Relaxed structures from a DFT study of Sb on Al's site in Al2O3 (R-3c)

They can include metastable forms and reference structures, such as a clean host or a free molecule. Learned potentials proposed many of the starting structures, and made any amorphous part.

A periodic cell (Al75O114Sb, charge -1, net moment 1 μB), relaxed in r2SCAN:
190
Lattice="4.7594 10.9914 -4.332 7.1392 -9.6175 -4.332 -11.8986 -1.3739 -4.332" pbc="T T T"
O -0.74 -1.552 -11.901
O 1.643 0.123 -11.914
O -1.129 1.01 -11.898
Al 0.004 -0.107 -11.032
Al -0.009 -2.792 -10.587
Al -2.436 1.302 -10.585
Al 2.469 1.361 -10.586
O -3.832 -4.098 -9.753
O -1.639 -5.383 -9.747
O 0.926 -4.134 -9.744
O -1.652 -2.869 -9.74
O 3.105 -2.861 -9.743
O -4.047 -1.268 -9.731
O 0.726 -1.3 -9.742
O 5.49 -1.278 -9.748
O -1.47 -0.034 -9.695
O 3.316 -0.021 -9.738
O 0.761 1.222 -9.746
O -4.056 1.259 -9.738
O 5.5 1.251 -9.731
O -1.703 2.851 -9.746
O 3.143 2.866 -9.695
O -3.869 4.142 -9.742
O 0.94 4.17 -9.746
O -1.675 5.411 -9.695
Al -4.768 -5.476 -8.963
Al -0.001 2.747 -8.964
Al 0.009 -5.504 -8.902
Al -2.392 -1.394 -8.888
Al 2.378 -1.384 -8.896
Al 7.138 -1.389 -8.905
Al 4.782 2.747 -8.888
Al -4.767 2.753 -8.896
Al -2.391 6.889 -8.888
Al -2.379 -4.131 -8.427
Al 2.387 -4.122 -8.424
Al -4.762 0.009 -8.421
Al -0.01 -0.004 -8.404
Al 4.752 -0.006 -8.421
Al 9.499 0.003 -8.417
Al -2.379 4.131 -8.404
Al 2.387 4.115 -8.404
Al -4.768 8.247 -8.427
Sb -4.76 -8.244 -7.801
O -0.818 -9.699 -7.594
O -2.691 -8.353 -7.566
O -0.667 -6.735 -7.569
O -5.7 -6.398 -7.566
O -3.309 -5.508 -7.582
O 1.476 -5.483 -7.575
O -0.725 -4.23 -7.578
O 4.024 -4.225 -7.588
O -5.471 -4.102 -7.594
O -3.094 -2.634 -7.574
O 1.649 -2.641 -7.582
O 6.409 -2.643 -7.585
O -0.918 -1.38 -7.565
O 3.831 -1.379 -7.583
O 8.588 -1.377 -7.582
O -5.687 -1.342 -7.576
O -3.114 -0.112 -7.574
O 1.648 -0.118 -7.582
O 6.384 -0.132 -7.576
O 8.667 1.435 -7.594
O -5.49 1.492 -7.583
O -0.733 1.489 -7.595
O 4.033 1.481 -7.574
O 1.455 2.742 -7.595
O -3.307 2.752 -7.582
O 6.206 2.759 -7.574
O -5.492 4.013 -7.582
O -0.724 4.011 -7.595
O 4.032 4.017 -7.565
O 8.803 4.01 -7.582
O -7.867 5.584 -7.575
O -3.116 5.605 -7.565
O 1.657 5.609 -7.582
O -5.681 6.864 -7.578
O -0.92 6.874 -7.574
O -3.114 8.117 -7.574
Al 2.384 -6.875 -6.748
Al -7.234 -6.82 -6.7
Al -2.29 -6.813 -6.7
Al -4.749 -2.692 -6.74
Al 0.003 -2.747 -6.737
Al 4.755 -2.746 -6.74
Al 9.511 -2.75 -6.748
Al -7.136 1.376 -6.74
Al -2.381 1.375 -6.739
Al 2.378 1.372 -6.739
Al 7.084 1.355 -6.74
Al -4.761 5.492 -6.737
Al 0.001 5.495 -6.739
Al 4.756 5.498 -6.737
Al -2.337 9.579 -6.74
Al 2.38 -9.627 -6.257
Al 0.041 -5.481 -6.255
Al 4.748 -5.495 -6.282
Al -4.794 -5.413 -6.254
Al -7.132 -1.369 -6.257
Al 2.376 -1.371 -6.251
Al 7.13 -1.37 -6.257
Al -4.755 2.748 -6.251
Al -0.001 2.747 -6.277
Al -9.514 2.756 -6.282
Al 4.747 2.758 -6.25
Al -2.384 6.854 -6.25
Al 2.377 6.865 -6.251
Al 7.105 6.898 -6.255
Al -2.365 -1.37 -6.25
O 5.553 -6.924 -5.55
O 7.885 -5.47 -5.55
O 3.084 -8.139 -5.421
O 0.93 -6.866 -5.408
O -1.618 -5.592 -5.41
O 3.101 -5.598 -5.415
O -8.798 -4.005 -5.408
O -4.021 -3.988 -5.406
O 0.736 -4.001 -5.412
O 5.466 -3.98 -5.44
O -1.456 -2.75 -5.411
O -6.214 -2.732 -5.399
O 3.291 -2.735 -5.412
O -8.773 -1.503 -5.421
O -4.019 -1.476 -5.416
O 0.722 -1.486 -5.425
O 5.477 -1.469 -5.425
O -6.39 0.112 -5.425
O -1.646 0.112 -5.422
O 3.108 0.117 -5.425
O -8.56 1.377 -5.44
O -3.833 1.371 -5.425
O 0.922 1.375 -5.434
O 5.666 1.379 -5.416
O -6.394 2.638 -5.412
O -1.65 2.635 -5.434
O 3.104 2.64 -5.422
O -4.028 4.238 -5.425
O 0.726 4.232 -5.434
O 5.488 4.236 -5.411
O -1.46 5.49 -5.422
O 3.304 5.49 -5.425
O 0.724 6.755 -5.425
O 5.476 6.76 -5.412
O 3.102 8.339 -5.412
O 0.912 9.599 -5.425
Al 4.746 -8.261 -4.631
Al -2.372 -4.119 -4.564
Al 2.381 -4.11 -4.57
Al -9.498 -0.003 -4.631
Al -4.747 0.006 -4.573
Al 0.004 0.009 -4.578
Al 4.747 0.007 -4.573
Al -2.374 4.113 -4.578
Al 2.369 4.12 -4.578
Al 4.747 8.239 -4.57
Al 2.387 -6.865 -4.095
Al -4.751 -2.751 -4.089
Al -0.004 -2.741 -4.092
Al 4.771 -2.734 -4.085
Al -7.133 1.356 -4.085
Al -2.363 1.381 -4.083
Al 2.364 1.385 -4.083
Al -0.003 5.476 -4.083
Al 4.755 5.489 -4.092
O -0.919 -4.121 -3.25
O -3.102 -2.863 -3.251
O -0.734 -1.272 -3.256
O 4.032 -1.254 -3.25
O -3.296 0.002 -3.253
O 1.47 -0.038 -3.303
O -5.483 1.256 -3.25
O -0.717 1.252 -3.266
O 4.025 1.266 -3.253
O -3.148 2.866 -3.303
O 1.653 2.875 -3.266
O -0.938 4.116 -3.266
O 3.847 4.122 -3.256
O 1.676 5.414 -3.303
O 1.645 -5.383 -3.246
O 3.785 -4.079 -3.237
O 1.63 -2.85 -3.243
O -5.458 -1.275 -3.244
Al -2.38 -1.379 -2.408
Al 2.381 -1.368 -2.416
Al -0.001 2.747 -2.271
Al 0.004 -0.01 -1.95
O 0.839 1.401 -1.218
O 0.916 -1.385 -1.083
O -1.667 -0.146 -1.108
